Relaxed surfaces of CoIr8 (I4/mmm)

Miller indices refer to the conventional cell with roughly a = 8.1 Å, c = 3.8 Å. A slab's termination, or an adsorbate's site, needn't be the most stable one. Unless it was free, the lattice is the bulk crystal's, which may come from another functional.

A (211) slab (8 Co and 64 Ir atoms), relaxed in r2SCAN:
72
Lattice="8.9519 0 0 -3.259 10.6432 0 0 0 23.9695" pbc="T T F"
Ir 4.977 1.552 7.299
Ir 2.898 3.328 7.287
Ir 0.852 5.133 7.323
Ir -1.129 6.874 7.299
Ir 5.744 8.65 7.287
Ir 3.698 10.455 7.323
Ir 0.388 0.451 8.1
Ir 5.284 4.009 8.142
Ir 3.234 5.772 8.1
Ir -0.821 9.331 8.142
Co 7.307 2.236 8.155
Co 1.201 7.558 8.155
Ir 2.834 1.19 8.807
Ir 0.783 2.951 8.816
Ir -1.266 4.738 8.834
Ir 5.68 6.512 8.807
Ir 3.629 8.273 8.816
Ir 1.581 10.06 8.834
Ir 7.319 0.199 9.846
Ir 5.307 1.975 9.837
Ir 3.274 3.749 9.833
Ir 1.214 5.521 9.846
Ir -0.798 7.296 9.837
Ir 6.121 9.071 9.833
Ir 0.845 0.968 10.689
Ir 7.737 2.741 10.665
Co 5.707 4.512 10.711
Ir 3.692 6.29 10.689
Ir 1.632 8.063 10.665
Co -0.399 9.833 10.711
Ir -0.829 5.236 11.541
Ir 2.018 10.558 11.541
Ir 3.241 1.68 11.555
Ir 1.222 3.442 11.556
Ir 6.088 7.002 11.555
Ir 4.068 8.764 11.556
Ir 7.738 0.653 12.429
Ir 5.688 2.447 12.414
Ir 3.669 4.209 12.415
Ir 1.633 5.974 12.429
Ir -0.417 7.769 12.414
Ir -2.437 9.531 12.415
Co 1.203 1.378 13.259
Ir -0.827 3.148 13.304
Ir 6.064 4.921 13.281
Co 4.05 6.699 13.259
Ir 2.019 8.47 13.304
Ir -0.041 10.242 13.281
Ir 5.696 0.369 14.124
Ir 3.636 2.14 14.137
Ir 1.603 3.915 14.133
Ir -0.41 5.69 14.124
Ir 6.482 7.462 14.137
Ir 4.449 9.236 14.133
Ir 8.176 1.151 15.135
Ir 2.07 6.472 15.135
Ir 6.127 2.938 15.154
Ir 4.076 4.699 15.162
Ir 0.022 8.26 15.154
Ir -2.03 10.021 15.162
Ir 1.626 1.88 15.827
Co -0.397 3.653 15.814
Ir 4.472 7.202 15.827
Co 2.45 8.974 15.814
Ir 3.675 0.117 15.869
Ir 6.522 5.439 15.869
Ir 6.058 0.756 16.646
Ir -0.047 6.078 16.646
Ir 4.012 2.561 16.683
Ir 1.933 4.337 16.67
Ir -2.094 7.883 16.683
Ir 4.779 9.659 16.67

A (100) slab (8 Co and 64 Ir atoms, net moment 2 μB), relaxed in r2SCAN:
72
Lattice="7.6387 0 0 0 8.0963 0 0 0 30.5126" pbc="T T F"
Ir 1.91 1.329 7.335
Ir 1.91 6.767 7.335
Co 1.91 4.048 7.378
Ir 0.005 0 8.592
Ir 3.815 0 8.592
Ir 0.04 2.702 8.553
Ir 3.779 2.702 8.553
Ir 0.04 5.394 8.553
Ir 3.779 5.394 8.553
Ir 5.729 4.048 9.747
Ir 5.729 1.337 9.785
Ir 5.729 6.759 9.785
Ir 1.91 1.325 9.908
Ir 1.91 4.048 9.915
Ir 1.91 6.771 9.908
Ir 0.001 2.688 11.224
Ir 3.818 2.688 11.224
Ir 0.001 5.409 11.224
Ir 3.818 5.409 11.224
Co 3.826 0 11.256
Co 7.632 0 11.256
Ir 5.729 1.337 12.528
Ir 5.729 4.048 12.539
Ir 5.729 6.76 12.528
Ir 1.91 1.344 12.556
Ir 1.91 4.048 12.606
Ir 1.91 6.752 12.556
Ir 0.007 0 13.901
Ir 3.812 0 13.901
Ir 0.003 2.699 13.9
Ir 3.816 2.699 13.9
Ir 0.003 5.397 13.9
Ir 3.816 5.397 13.9
Ir 5.729 1.366 15.23
Co 5.729 4.048 15.229
Ir 5.729 6.73 15.23
Ir 1.91 1.366 15.282
Co 1.91 4.048 15.284
Ir 1.91 6.73 15.282
Ir 3.826 0 16.611
Ir 7.632 0 16.611
Ir 3.822 2.699 16.612
Ir 7.636 2.699 16.612
Ir 3.822 5.397 16.612
Ir 7.636 5.397 16.612
Ir 5.729 4.048 17.907
Ir 1.91 1.337 17.984
Ir 5.729 1.344 17.956
Ir 1.91 4.048 17.974
Ir 1.91 6.76 17.984
Ir 5.729 6.752 17.956
Co 0.007 0 19.256
Co 3.812 0 19.256
Ir 3.821 2.688 19.289
Ir 7.637 2.688 19.289
Ir 3.821 5.409 19.289
Ir 7.637 5.409 19.289
Ir 5.729 1.325 20.605
Ir 5.729 4.048 20.597
Ir 5.729 6.771 20.605
Ir 1.91 1.337 20.728
Ir 1.91 6.759 20.728
Ir 1.91 4.048 20.766
Ir 3.824 0 21.92
Ir 7.634 0 21.92
Ir 3.86 2.702 21.959
Ir 7.598 2.702 21.959
Ir 3.86 5.394 21.959
Ir 7.598 5.394 21.959
Co 5.729 4.048 23.134
Ir 5.729 1.329 23.178
Ir 5.729 6.767 23.178

A (101) slab (6 Co and 48 Ir atoms), relaxed in r2SCAN:
54
Lattice="8.0963 0 0 0 8.9519 0 0 0 24.6828" pbc="T T F"
Ir 1.335 6.157 7.313
Ir 6.761 6.157 7.313
Co 4.048 6.198 7.382
Ir 4.048 3.659 8.433
Ir 0 8.147 8.364
Ir 2.726 8.145 8.41
Ir 5.371 8.145 8.41
Ir 1.317 3.669 8.467
Ir 6.779 3.669 8.467
Ir 4.048 1.221 9.33
Ir 1.346 1.248 9.377
Ir 6.75 1.248 9.377
Ir 0 5.665 9.494
Ir 2.717 5.674 9.459
Ir 5.379 5.674 9.459
Ir 1.358 7.733 10.624
Ir 6.738 7.733 10.624
Ir 2.688 3.239 10.652
Ir 5.408 3.239 10.652
Co 0 3.263 10.699
Co 4.048 7.727 10.664
Ir 2.708 0.808 11.735
Ir 5.388 0.808 11.735
Ir 0 0.85 11.73
Ir 1.346 5.294 11.793
Ir 4.048 5.307 11.787
Ir 6.751 5.294 11.793
Ir 1.34 2.863 12.948
Ir 6.757 2.863 12.948
Ir 0 7.317 12.896
Ir 2.702 7.33 12.89
Ir 5.394 7.33 12.89
Ir 4.048 2.821 12.953
Ir 1.36 0.433 14.031
Co 4.048 0.408 13.984
Ir 6.736 0.433 14.031
Co 0 4.897 14.019
Ir 2.69 4.89 14.059
Ir 5.406 4.89 14.059
Ir 1.331 6.949 15.224
Ir 6.765 6.949 15.224
Ir 4.048 6.959 15.188
Ir 2.702 2.424 15.306
Ir 5.394 2.424 15.306
Ir 0 2.451 15.353
Ir 2.731 0.002 16.216
Ir 5.365 0.002 16.216
Ir 0 0.013 16.25
Ir 1.323 4.479 16.273
Ir 4.048 4.476 16.319
Ir 6.774 4.479 16.273
Co 0 6.425 17.301
Ir 2.713 6.466 17.37
Ir 5.383 6.466 17.37
